Relaxed structures: HfSi2 on AlGaSb2(001)

The contact is strained to fit the semiconductor's face, in one or more orientations, and the learned potential PET-MAD chose the terminations. DFT then relaxed each cell, with the semiconductor's middle held.

A periodic cell with two interfaces (Al20Ga20Hf32Sb48Si48), relaxed in r2SCAN:
168
Lattice="4.3582 8.7165 0 -8.7165 4.3582 0 -3.9102 -2.8351 40.3619" pbc="T T T"
Sb -6.537 4.358 0
Sb -2.179 4.358 0
Sb 2.179 4.358 0
Sb -2.179 8.716 0
Sb 2.179 8.716 0
Al -2.179 2.179 1.544
Al -6.537 6.537 1.544
Al -2.179 6.537 1.544
Al 2.179 6.537 1.544
Al -2.179 10.896 1.544
Sb -4.358 2.179 3.088
Sb 0 2.179 3.088
Sb -4.358 6.537 3.088
Sb 0 6.537 3.088
Sb -4.358 10.896 3.088
Ga -8.716 4.358 4.62
Ga -4.358 4.358 4.62
Ga 0 4.358 4.62
Ga -4.358 8.717 4.62
Ga 0 8.717 4.62
Sb -6.537 4.358 6.152
Sb -2.179 4.358 6.152
Sb -6.537 8.716 6.152
Sb -2.179 8.717 6.152
Sb 2.179 8.717 6.152
Al -2.216 2.208 7.698
Al -6.447 6.536 7.739
Al -2.239 6.538 7.714
Al 2.102 6.51 7.65
Al -2.041 10.883 7.705
Sb -4.382 10.83 9.081
Sb 0.005 2.146 9.251
Sb -4.303 2.52 9.305
Sb -4.325 6.113 9.34
Sb -0.026 6.664 9.275
Ga 1.025 8.944 10.329
Ga -4.355 8.522 10.375
Ga -0.785 -0.108 10.569
Ga -0.053 4.413 10.821
Sb -6.379 8.024 12.432
Sb -5.449 4.487 12.616
Ga -8.402 3.545 12.689
Sb -1.993 5.407 12.721
Sb 1.509 6.564 12.745
Sb -3.054 8.907 12.733
Sb -4.146 1.009 12.864
Sb -0.852 2.078 12.923
Hf -3.124 3.265 14.39
Hf 0.226 4.382 14.441
Hf -4.178 6.64 14.416
Hf -0.869 7.558 14.409
Hf -6.363 2.305 14.46
Hf -7.362 5.579 14.527
Hf -5.159 9.919 14.512
Hf -1.891 -0.039 14.558
Si -3.603 4.954 16.526
Si -1.406 9.292 16.533
Si -2.513 1.665 16.572
Si -4.69 2.768 16.578
Si -1.437 3.842 16.555
Si -6.854 3.89 16.605
Si -9.026 4.96 16.632
Si -0.321 6.013 16.572
Si -5.754 6.076 16.611
Si -2.509 7.124 16.555
Si -7.948 7.155 16.612
Si -4.668 8.237 16.585
Si 0.759 8.189 16.587
Si -6.852 9.315 16.588
Si -3.561 10.421 16.622
Si -5.744 11.48 16.65
Hf -1.963 5.486 18.738
Hf -4.136 1.129 18.753
Hf -0.874 2.232 18.772
Hf -8.48 3.323 18.806
Hf -5.218 4.41 18.768
Hf 1.313 6.579 18.78
Hf -6.309 7.688 18.778
Hf -3.034 8.764 18.763
Si -1.958 0.049 19.645
Si -6.302 2.223 19.646
Si -3.047 3.314 19.645
Si 0.217 4.408 19.647
Si -7.399 5.508 19.643
Si -4.129 6.586 19.639
Si -0.865 7.666 19.644
Si -5.217 9.855 19.655
Si -3.588 -0.497 21.195
Si -7.941 1.681 21.201
Si -4.664 2.763 21.199
Si -1.411 3.859 21.194
Si -9.037 4.953 21.189
Si -5.763 6.04 21.19
Si -2.497 7.128 21.191
Si -6.867 9.315 21.197
Hf -6.849 3.86 22.038
Hf -4.685 8.22 22.044
Hf -5.76 0.591 22.067
Hf -2.488 1.679 22.111
Hf -10.132 2.775 22.073
Hf -3.577 4.948 22.07
Hf -0.327 6.041 22.106
Hf -7.952 7.129 22.069
Si -6.295 2.236 24.232
Si -8.481 3.304 24.216
Si -5.207 4.394 24.216
Si -7.387 5.477 24.21
Si -4.133 6.595 24.213
Si -6.319 7.669 24.22
Si -3.053 8.777 24.208
Si -5.245 9.84 24.228
Si -1.942 0.037 24.3
Si -4.118 1.142 24.283
Si -0.847 2.209 24.311
Si -3.016 3.319 24.278
Si 0.202 4.401 24.26
Si -1.964 5.512 24.3
Si 1.297 6.588 24.28
Si -0.87 7.693 24.284
Hf -7.958 1.677 26.29
Hf -5.754 5.996 26.289
Hf -6.894 9.242 26.346
Hf -3.594 -0.472 26.413
Hf -4.671 2.814 26.367
Hf -8.899 4.882 26.383
Hf -2.599 7.235 26.354
Hf -1.408 3.853 26.471
Sb -10.024 2.49 28.032
Sb -5.921 0.863 28.089
Sb -2.376 1.651 28.115
Sb -3.748 5.09 28.082
Sb -0.457 6.082 28.05
Sb -7.692 7.039 28.089
Al -4.773 8.18 28.278
Al -6.863 3.757 28.381
Al -1.902 3.798 29.831
Al -10.452 4.127 30.022
Al -1.566 7.743 29.955
Sb -7.987 3.848 30.979
Sb -4.038 7.98 30.955
Sb -8.204 8.113 31.047
Sb -4.226 3.624 31.123
Sb -3.849 -0.639 31.489
Ga -8.247 1.54 32.528
Ga -3.947 5.777 32.633
Ga -8.231 5.991 32.643
Ga -3.914 1.65 32.794
Ga 0.453 5.772 32.761
Sb -10.448 1.523 34.21
Sb -6.089 1.523 34.21
Sb -1.731 1.523 34.21
Sb -6.089 5.881 34.21
Sb -1.731 5.881 34.21
Al -6.089 -0.656 35.754
Al -10.448 3.702 35.754
Al -6.089 3.702 35.754
Al -1.731 3.702 35.754
Al -6.089 8.06 35.754
Sb -3.91 -0.656 37.298
Sb -8.268 3.702 37.298
Sb -3.91 3.702 37.298
Sb -8.268 8.06 37.298
Sb -3.91 8.06 37.298
Ga -8.268 1.523 38.83
Ga -3.91 1.523 38.83
Ga -8.268 5.881 38.83
Ga -3.91 5.881 38.83
Ga 0.448 5.881 38.83
